Relaxed structures: Fm-3m Na2O(111) on I4/mmm Ca4P2O(101)

8 cells of Na2O(111) on 3 of Ca4P2O(101), with [21-3] along [1-3-1]; the film is strained by +1.4% and +0.5% in the plane and −0.6% along its normal. The learned potential PET-MAD placed the film on the substrate, for up to three pairs of terminations. DFT then relaxed up to 6 Å on each side of the interface, with the rest of the substrate held and the rest of the film rigid, and the same atoms of each slab alone.

The interface (60 Ca, 96 Na, 63 O and 30 P atoms), relaxed in r2SCAN+rVV10:
249
Lattice="-6.7244 -7.8317 0 6.7244 -7.8317 0 0 0 53.76" pbc="T T F"
Ca -2.247 -9.398 7.298
Ca 2.236 -9.398 7.298
Ca -0.006 -1.566 7.298
O -4.489 -8.831 7.398
O -0.006 -8.831 7.398
O 4.477 -8.831 7.398
Ca -4.49 -6.866 8.516
Ca -0.007 -6.866 8.516
Ca 4.476 -6.866 8.516
P -2.242 -11.869 9.001
P 2.241 -11.869 9.001
P -0.001 -4.037 9.001
Ca -4.484 -10.081 9.352
Ca -0.001 -10.081 9.352
Ca 4.482 -10.081 9.352
P -2.247 -7.919 10.062
P 2.236 -7.919 10.062
P -0.005 -0.087 10.062
Ca 0.001 -12.978 10.929
Ca -2.241 -5.147 10.929
Ca 2.242 -5.147 10.929
Ca -2.241 -10.484 11.605
O 0 -10.476 11.604
Ca 2.241 -10.484 11.605
Ca 0 -2.652 11.605
O -2.241 -2.644 11.604
O 2.241 -2.644 11.604
Ca -4.483 -8.04 12.336
Ca 0 -8.04 12.336
Ca 4.483 -8.04 12.336
P -4.483 -5.297 13.155
P 0 -5.297 13.155
P 4.483 -5.297 13.155
Ca 0 -11.173 13.739
Ca -2.241 -3.341 13.739
Ca 2.241 -3.341 13.739
P -2.241 -9.217 14.323
P 2.242 -9.217 14.323
P 0 -1.385 14.323
Ca 0 -14.306 15.143
Ca -2.241 -6.474 15.143
Ca 2.242 -6.474 15.143
Ca -2.241 -11.814 15.887
O 0 -11.814 15.887
Ca 2.242 -11.814 15.887
O -2.241 -3.983 15.887
Ca 0 -3.983 15.887
O 2.241 -3.983 15.887
Ca -4.483 -9.323 16.631
Ca 0 -9.323 16.631
Ca 4.483 -9.323 16.631
P -4.483 -6.58 17.45
P 0 -6.58 17.45
P 4.483 -6.58 17.45
Ca 0 -12.456 18.035
Ca -2.241 -4.624 18.035
Ca 2.241 -4.624 18.035
P -2.241 -10.5 18.619
P 2.242 -10.5 18.619
P 0 -2.668 18.619
Ca 0 -15.589 19.438
Ca -2.241 -7.757 19.438
Ca 2.242 -7.757 19.438
O 0 -13.097 20.182
Ca -4.483 -5.266 20.182
O -2.241 -5.266 20.182
Ca 0 -5.266 20.182
O 2.241 -5.266 20.182
Ca 4.483 -5.266 20.182
Ca 0 -10.606 20.927
Ca -2.241 -2.774 20.927
Ca 2.241 -2.774 20.927
P -4.483 -7.863 21.746
P 0 -7.863 21.746
P 4.483 -7.863 21.746
Ca 0 -13.739 22.33
Ca -2.241 -5.907 22.33
Ca 2.242 -5.907 22.33
P 2.235 -11.708 22.833
P -2.243 -11.738 22.853
P 0.008 -3.895 22.858
Ca -2.252 -8.95 23.706
Ca 2.18 -8.939 23.801
Ca 0.062 -1.116 23.775
O -2.25 -6.612 24.445
Ca -4.492 -6.475 24.372
O 0.008 -14.412 24.508
O 2.233 -6.574 24.533
Ca 0.001 -6.513 24.478
Ca 4.482 -6.671 24.61
Ca -0.091 -11.842 25.027
Ca 2.313 -4.044 25.025
Ca -2.224 -3.88 24.982
P -4.43 -9.032 26.011
P -0.06 -9.021 26.108
P 4.511 -9.132 26.301
Ca -2.349 -6.927 26.639
P 2.289 -12.768 26.719
Ca 0.273 -14.741 26.886
P -2.278 -12.842 26.856
P -0.09 -5.027 26.861
Ca 2.094 -6.832 27.02
Ca -2.267 -10.099 27.601
Ca 1.968 -10.241 27.678
Ca 0.346 -2.454 27.672
Na -2.228 -4.048 28.227
Na 4.796 -7.546 28.647
Na -0.352 -12.421 28.733
Na -0.357 -7.468 28.843
Na -4.506 -8.385 29.039
Na 2.705 -4.627 29.07
O 0.463 -14.745 29.267
O -2.253 -8.791 29.469
Na -4.472 -5.207 29.482
O 1.649 -6.687 29.552
O 1.221 -2.673 29.74
O 1.384 -10.823 29.792
Na 0.035 -4.82 29.898
O -2.259 -4.999 30.2
Na 2.094 -8.716 30.315
O -2.03 -12.183 30.382
Na -0.71 -10.226 30.437
O 4.296 -8.7 30.413
Na -0.21 -0.994 30.588
Na 3.721 -10.804 30.806
Na -3.427 -10.481 30.78
Na -2.553 -7.023 30.843
Na 3.603 -6.546 30.841
Na -0.32 -13.439 31.003
Na 1.297 -10.921 32.241
Na 1.113 -6.73 32.168
Na 1.049 -2.996 32.212
Na -2.064 -4.882 32.421
Na -5.37 -6.977 32.541
Na -2.252 -12.535 32.568
Na 4.522 -8.762 32.568
Na -2.111 -8.869 32.703
O 0.102 -8.881 33.092
O 0.154 -12.83 33.189
O 3.448 -10.79 33.232
O -3.326 -10.692 33.236
O -3.196 -6.932 33.179
O 3.412 -6.757 33.215
O 0.09 -4.894 33.232
O 0.09 -0.968 33.17
Na 2.269 -8.792 33.916
Na 2.389 -12.732 33.977
Na -0.892 -10.825 33.99
Na -4.46 -8.911 34.018
Na -0.951 -6.832 33.99
Na 5.679 -6.844 33.981
Na 2.259 -4.876 33.986
Na -1.02 -2.94 33.985
Na 0.09 -12.738 35.568
Na -3.272 -10.78 35.568
Na 3.452 -10.78 35.568
Na 0.09 -8.822 35.568
Na -3.272 -6.864 35.568
Na 3.452 -6.864 35.568
Na 0.09 -4.906 35.568
Na 0.09 -0.99 35.568
O 2.334 -12.738 36.347
O -1.029 -10.78 36.347
O -4.391 -8.822 36.347
O 2.334 -8.822 36.347
O -1.029 -6.864 36.347
O 5.696 -6.864 36.347
O 2.334 -4.906 36.347
O -1.029 -2.948 36.347
Na -2.149 -12.737 37.129
Na 1.213 -10.779 37.129
Na -2.149 -8.821 37.129
Na 4.575 -8.821 37.129
Na -5.511 -6.863 37.129
Na 1.213 -6.863 37.129
Na -2.149 -4.905 37.129
Na 1.213 -2.947 37.129
Na 2.331 -12.738 38.704
Na -1.031 -10.78 38.704
Na -4.393 -8.822 38.704
Na 2.331 -8.822 38.704
Na -1.031 -6.864 38.704
Na 5.694 -6.864 38.704
Na 2.331 -4.906 38.704
Na -1.031 -2.948 38.704
O -2.149 -12.738 39.483
O 1.213 -10.78 39.483
O -2.149 -8.822 39.483
O 4.575 -8.822 39.483
O -5.512 -6.864 39.483
O 1.213 -6.864 39.483
O -2.149 -4.906 39.483
O 1.213 -2.948 39.483
Na 0.093 -12.737 40.264
Na -3.27 -10.779 40.264
Na 3.455 -10.779 40.264
Na 0.093 -8.821 40.264
Na -3.27 -6.863 40.264
Na 3.455 -6.863 40.264
Na 0.093 -4.905 40.264
Na 0.093 -0.99 40.264
Na -2.151 -12.738 41.839
Na 1.211 -10.78 41.839
Na -2.151 -8.822 41.839
Na 4.573 -8.822 41.839
Na -5.514 -6.864 41.839
Na 1.211 -6.864 41.839
Na -2.151 -4.906 41.839
Na 1.211 -2.948 41.839
O 0.093 -12.738 42.616
O -3.269 -10.78 42.616
O 3.455 -10.78 42.616
O 0.093 -8.822 42.616
O -3.269 -6.864 42.616
O 3.455 -6.864 42.616
O 0.093 -4.906 42.616
O 0.093 -0.99 42.616
Na 2.331 -12.738 43.385
Na -1.031 -10.78 43.385
Na -4.393 -8.823 43.385
Na 2.331 -8.823 43.385
Na -1.031 -6.865 43.385
Na 5.693 -6.865 43.385
Na 2.331 -4.907 43.385
Na -1.031 -2.949 43.385
Na 0.088 -12.736 44.96
Na -3.274 -10.778 44.96
Na 3.451 -10.778 44.96
Na 0.088 -8.82 44.96
Na -3.274 -6.863 44.96
Na 3.451 -6.863 44.96
Na 0.088 -4.905 44.96
Na 0.088 -0.989 44.96
O 2.329 -12.736 45.756
O -1.033 -10.778 45.756
O -4.395 -8.82 45.756
O 2.329 -8.82 45.756
O -1.033 -6.862 45.756
O 5.692 -6.862 45.756
O 2.329 -4.904 45.756
O -1.033 -2.946 45.756
Na -2.156 -12.738 46.567
Na 1.206 -10.78 46.567
Na -2.156 -8.822 46.567
Na 4.568 -8.822 46.567
Na -5.518 -6.864 46.567
Na 1.206 -6.864 46.567
Na -2.156 -4.906 46.567
Na 1.206 -2.948 46.567

The strained slab of Fm-3m Na2O(111) alone (96 Na and 48 O atoms), relaxed in r2SCAN+rVV10:
144
Lattice="-6.7244 -7.8317 0 6.7244 -7.8317 0 0 0 30.72" pbc="T T F"
Na 2.329 -12.747 6.702
Na -1.034 -10.789 6.702
Na -4.396 -8.831 6.702
Na 2.329 -8.831 6.702
Na -1.034 -6.873 6.702
Na 5.691 -6.873 6.702
Na 2.329 -4.915 6.702
Na -1.034 -2.957 6.702
O -2.157 -12.746 7.503
O 1.205 -10.788 7.503
O -2.157 -8.83 7.503
O 4.567 -8.83 7.503
O -5.519 -6.873 7.503
O 1.205 -6.873 7.503
O -2.157 -4.915 7.503
O 1.205 -2.957 7.503
Na 0.085 -12.746 8.284
Na -3.277 -10.788 8.284
Na 3.447 -10.788 8.284
Na 0.085 -8.83 8.284
Na -3.277 -6.872 8.284
Na 3.447 -6.872 8.284
Na 0.085 -4.914 8.284
Na 0.085 -0.998 8.284
Na -2.163 -12.745 9.864
Na 1.199 -10.787 9.864
Na -2.163 -8.829 9.864
Na 4.561 -8.829 9.864
Na -5.525 -6.871 9.864
Na 1.199 -6.871 9.864
Na -2.163 -4.913 9.864
Na 1.199 -2.955 9.864
O 0.079 -12.745 10.649
O -3.283 -10.787 10.649
O 3.441 -10.787 10.649
O 0.079 -8.829 10.649
O -3.283 -6.871 10.649
O 3.441 -6.871 10.649
O 0.079 -4.913 10.649
O 0.079 -0.997 10.649
Na 2.321 -12.744 11.427
Na -1.041 -10.786 11.427
Na -4.404 -8.829 11.427
Na 2.321 -8.828 11.427
Na -1.041 -6.87 11.427
Na 5.683 -6.87 11.427
Na 2.321 -4.913 11.427
Na -1.041 -2.955 11.427
Na 0.073 -12.743 13.006
Na -3.289 -10.785 13.006
Na 3.435 -10.785 13.006
Na 0.073 -8.827 13.006
Na -3.289 -6.869 13.006
Na 3.435 -6.869 13.006
Na 0.073 -4.911 13.006
Na 0.073 -0.995 13.006
O 2.316 -12.743 13.785
O -1.046 -10.785 13.785
O -4.408 -8.827 13.785
O 2.316 -8.827 13.785
O -1.046 -6.869 13.785
O 5.678 -6.869 13.785
O 2.316 -4.911 13.785
O -1.046 -2.953 13.785
Na -2.166 -12.742 14.566
Na 1.196 -10.784 14.566
Na -2.166 -8.827 14.566
Na 4.558 -8.827 14.566
Na -5.528 -6.869 14.566
Na 1.196 -6.869 14.566
Na -2.166 -4.911 14.566
Na 1.196 -2.953 14.566
Na 2.314 -12.743 16.141
Na -1.048 -10.785 16.141
Na -4.41 -8.827 16.141
Na 2.314 -8.827 16.141
Na -1.048 -6.869 16.141
Na 5.676 -6.869 16.141
Na 2.314 -4.911 16.141
Na -1.048 -2.953 16.141
O -2.167 -12.743 16.92
O 1.196 -10.785 16.92
O -2.167 -8.827 16.92
O 4.558 -8.827 16.92
O -5.529 -6.869 16.92
O 1.196 -6.869 16.92
O -2.167 -4.911 16.92
O 1.196 -2.953 16.92
Na 0.075 -12.742 17.702
Na -3.287 -10.784 17.702
Na 3.438 -10.784 17.702
Na 0.075 -8.827 17.702
Na -3.287 -6.869 17.702
Na 3.438 -6.869 17.702
Na 0.075 -4.911 17.702
Na 0.075 -0.995 17.702
Na -2.169 -12.743 19.276
Na 1.194 -10.785 19.276
Na -2.169 -8.827 19.276
Na 4.556 -8.827 19.276
Na -5.531 -6.869 19.276
Na 1.194 -6.869 19.276
Na -2.169 -4.911 19.276
Na 1.194 -2.953 19.276
O 0.076 -12.743 20.054
O -3.286 -10.785 20.054
O 3.438 -10.785 20.054
O 0.076 -8.827 20.054
O -3.286 -6.869 20.054
O 3.438 -6.869 20.054
O 0.076 -4.911 20.054
O 0.076 -0.996 20.054
Na 2.314 -12.744 20.823
Na -1.048 -10.786 20.823
Na -4.41 -8.828 20.823
Na 2.314 -8.828 20.823
Na -1.048 -6.87 20.823
Na 5.676 -6.87 20.823
Na 2.314 -4.912 20.823
Na -1.048 -2.954 20.823
Na 0.071 -12.742 22.398
Na -3.291 -10.784 22.398
Na 3.433 -10.784 22.398
Na 0.071 -8.826 22.398
Na -3.291 -6.868 22.398
Na 3.433 -6.868 22.398
Na 0.071 -4.91 22.398
Na 0.071 -0.994 22.398
O 2.312 -12.741 23.194
O -1.05 -10.783 23.194
O -4.412 -8.825 23.194
O 2.312 -8.825 23.194
O -1.05 -6.868 23.194
O 5.674 -6.868 23.194
O 2.312 -4.91 23.194
O -1.05 -2.952 23.194
Na -2.173 -12.743 24.005
Na 1.189 -10.785 24.005
Na -2.173 -8.827 24.005
Na 4.551 -8.827 24.005
Na -5.535 -6.869 24.005
Na 1.189 -6.869 24.005
Na -2.173 -4.911 24.005
Na 1.189 -2.953 24.005

The interface (60 Ca, 96 Na, 63 O and 30 P atoms), relaxed in r2SCAN+rVV10:
249
Lattice="-6.7244 -7.8317 0 6.7244 -7.8317 0 0 0 53.76" pbc="T T F"
Ca -4.494 -6.786 7.418
Ca -0.011 -6.786 7.418
Ca 4.471 -6.786 7.418
P -2.24 -12.042 7.963
P 2.242 -12.042 7.963
Ca -4.482 -10.269 8.006
Ca 0.001 -10.269 8.006
Ca 4.484 -10.269 8.006
P 0.001 -4.21 7.963
P -2.253 -8.018 8.722
P 2.23 -8.018 8.722
P -0.011 -0.186 8.722
Ca -0.002 -13.083 9.799
Ca -2.243 -5.252 9.799
Ca 2.24 -5.252 9.799
O 0 -10.5 10.328
O -2.242 -2.668 10.328
O 2.241 -2.668 10.328
Ca -2.241 -10.553 10.352
Ca 2.242 -10.553 10.352
Ca 0 -2.721 10.352
Ca -4.481 -8.144 11.078
Ca 0.002 -8.144 11.078
Ca 4.484 -8.144 11.078
P -4.484 -5.361 11.986
P -0.001 -5.361 11.986
P 4.481 -5.361 11.986
Ca 0 -11.173 12.5
Ca -2.241 -3.341 12.5
Ca 2.241 -3.341 12.5
P -2.241 -9.217 13.084
P 2.242 -9.217 13.084
P 0 -1.385 13.084
Ca 0 -14.306 13.903
Ca -2.241 -6.474 13.903
Ca 2.242 -6.474 13.903
Ca -2.241 -11.814 14.648
O 0 -11.814 14.648
Ca 2.242 -11.814 14.648
O -2.241 -3.983 14.648
Ca 0 -3.983 14.648
O 2.241 -3.983 14.648
Ca -4.483 -9.323 15.392
Ca 0 -9.323 15.392
Ca 4.483 -9.323 15.392
P -4.483 -6.58 16.211
P 0 -6.58 16.211
P 4.483 -6.58 16.211
Ca 0 -12.456 16.796
Ca -2.241 -4.624 16.796
Ca 2.241 -4.624 16.796
P -2.241 -10.5 17.38
P 2.242 -10.5 17.38
P 0 -2.668 17.38
Ca 0 -15.589 18.199
Ca -2.241 -7.757 18.199
Ca 2.242 -7.757 18.199
O 0 -13.097 18.943
Ca -4.483 -5.266 18.943
O -2.241 -5.266 18.943
Ca 0 -5.266 18.943
O 2.241 -5.266 18.943
Ca 4.483 -5.266 18.943
Ca 0 -10.606 19.687
Ca -2.241 -2.774 19.687
Ca 2.241 -2.774 19.687
P -4.483 -7.863 20.507
P 0 -7.863 20.507
P 4.483 -7.863 20.507
Ca 0 -13.739 21.091
Ca -2.241 -5.907 21.091
Ca 2.242 -5.907 21.091
P -2.241 -11.783 21.675
P 2.242 -11.783 21.675
P 0 -3.952 21.675
Ca -0.025 -1.16 22.421
Ca -2.216 -8.991 22.453
Ca 2.229 -8.999 22.568
O -0.002 -14.421 23.236
Ca -4.492 -6.584 23.183
Ca 4.496 -6.56 23.288
O -2.254 -6.545 23.259
Ca -0.019 -6.545 23.325
O 2.24 -6.481 23.282
Ca 2.256 -4.075 23.745
Ca 0.092 -11.898 23.926
Ca -2.377 -4.071 23.918
P -4.483 -9.168 24.543
P 4.44 -9.125 24.75
P 0.023 -9.129 24.783
Ca 0.109 -14.954 25.481
Ca -2.397 -7.034 25.524
Ca 2.268 -6.966 25.574
P 2.177 -12.989 25.783
P -2.116 -13.004 25.919
P -0.11 -5.196 25.94
Ca 0.022 -2.383 26
Ca -2.297 -10.134 26.088
Ca 2.27 -10.141 26.736
O -2.342 -8.347 27.395
O 0.073 -0.631 27.367
O 2.239 -7.997 27.498
Ca 4.615 -7.847 27.728
Ca -0.111 -7.745 27.653
Na 0.094 -12.432 27.775
Ca -4.525 -7.955 28.064
Na -3.146 -4.84 28.223
Na 0.755 -4.854 28.546
Na 3.783 -4.651 28.475
O 2.249 -10.813 28.886
Na -0.106 -1.896 29.292
Na 0.263 -10.038 29.694
Na -2.503 -8.392 29.692
Na 2.402 -7.764 29.714
O -0.914 -11.983 29.849
O -4.051 -6.447 29.795
O -4.501 -9.601 29.889
O 4.858 -8.223 29.901
O -0.336 -7.836 29.879
Na 4.164 -10.405 30.046
O 2.519 -5.415 30.143
O -0.776 -4.053 30.057
Na 1.386 -12.437 30.211
Na -1.992 -5.888 30.533
Na -2.776 -11.027 30.633
Na 4.742 -6.052 30.614
Na -5.499 -7.798 30.822
Na 1.31 -3.637 30.833
Na 0.537 -6.153 30.975
Na 5.457 -8.163 32.123
Na -0.757 -11.901 32.215
Na -0.781 -8.167 32.161
Na 2.435 -9.864 32.346
Na -4.157 -5.998 32.276
Na -0.993 -3.902 32.324
Na -4.264 -9.729 32.391
Na 2.61 -5.921 32.386
O 1.395 -11.875 33.018
O -2.027 -9.964 33.004
O -1.941 -6.022 32.991
O -5.385 -7.912 33.095
O 1.358 -7.89 33.088
O 4.751 -6.005 33.077
O 1.339 -3.973 33.113
O 4.596 -9.94 33.189
Na 0.205 -13.885 33.821
Na -3.098 -11.845 33.874
Na 0.219 -9.933 33.881
Na -3.048 -7.917 33.851
Na 3.57 -7.939 33.924
Na 0.211 -5.978 33.89
Na -3.156 -4.046 33.884
Na 0.18 -2.021 33.888
Na 1.341 -11.861 35.458
Na -2.021 -9.903 35.458
Na 4.704 -9.903 35.458
Na -5.383 -7.945 35.458
Na 1.341 -7.945 35.458
Na -2.021 -5.988 35.458
Na 4.704 -5.988 35.458
Na 1.341 -4.03 35.458
O 0.223 -13.819 36.237
O -3.139 -11.861 36.237
O 0.223 -9.903 36.237
O -3.139 -7.945 36.237
O 3.585 -7.945 36.237
O 0.223 -5.988 36.237
O -3.139 -4.03 36.237
O 0.223 -2.072 36.237
Na -0.897 -11.861 37.019
Na -4.26 -9.903 37.019
Na 2.465 -9.903 37.019
Na -0.897 -7.945 37.019
Na 5.827 -7.945 37.019
Na -4.26 -5.987 37.019
Na 2.465 -5.987 37.019
Na -0.897 -4.029 37.019
Na 0.221 -13.819 38.593
Na -3.141 -11.861 38.593
Na 0.221 -9.903 38.593
Na -3.141 -7.945 38.593
Na 3.583 -7.945 38.593
Na 0.221 -5.988 38.593
Na -3.141 -4.03 38.593
Na 0.221 -2.072 38.593
O -0.898 -11.861 39.372
O -4.26 -9.903 39.372
O 2.464 -9.903 39.372
O -0.898 -7.945 39.372
O 5.826 -7.945 39.372
O -4.26 -5.988 39.372
O 2.464 -5.988 39.372
O -0.898 -4.03 39.372
Na 1.344 -11.861 40.154
Na -2.018 -9.903 40.154
Na 4.706 -9.903 40.154
Na -5.38 -7.945 40.154
Na 1.344 -7.945 40.154
Na -2.018 -5.987 40.154
Na 4.706 -5.987 40.154
Na 1.344 -4.029 40.154
Na -0.9 -11.861 41.729
Na -4.262 -9.903 41.729
Na 2.462 -9.903 41.729
Na -0.9 -7.945 41.729
Na 5.824 -7.945 41.729
Na -4.262 -5.988 41.729
Na 2.462 -5.988 41.729
Na -0.9 -4.03 41.729
O 1.344 -11.862 42.506
O -2.018 -9.904 42.506
O 4.707 -9.904 42.506
O -5.38 -7.946 42.506
O 1.344 -7.946 42.506
O -2.018 -5.988 42.506
O 4.707 -5.988 42.506
O 1.344 -4.03 42.506
Na 0.221 -13.82 43.275
Na -3.142 -11.862 43.275
Na 0.221 -9.904 43.275
Na -3.142 -7.946 43.275
Na 3.583 -7.946 43.275
Na 0.221 -5.988 43.275
Na -3.142 -4.03 43.275
Na 0.221 -2.073 43.275
Na 1.34 -11.86 44.85
Na -2.022 -9.902 44.85
Na 4.702 -9.902 44.85
Na -5.385 -7.944 44.85
Na 1.34 -7.944 44.85
Na -2.022 -5.986 44.85
Na 4.702 -5.986 44.85
Na 1.34 -4.028 44.85
O 0.219 -13.818 45.646
O -3.143 -11.86 45.646
O 0.219 -9.902 45.646
O -3.143 -7.944 45.646
O 3.581 -7.944 45.646
O 0.219 -5.986 45.646
O -3.143 -4.028 45.646
O 0.219 -2.07 45.646
Na -0.905 -11.862 46.457
Na -4.267 -9.904 46.457
Na 2.458 -9.904 46.457
Na -0.905 -7.946 46.457
Na 5.82 -7.946 46.457
Na -4.267 -5.988 46.457
Na 2.458 -5.988 46.457
Na -0.905 -4.03 46.457
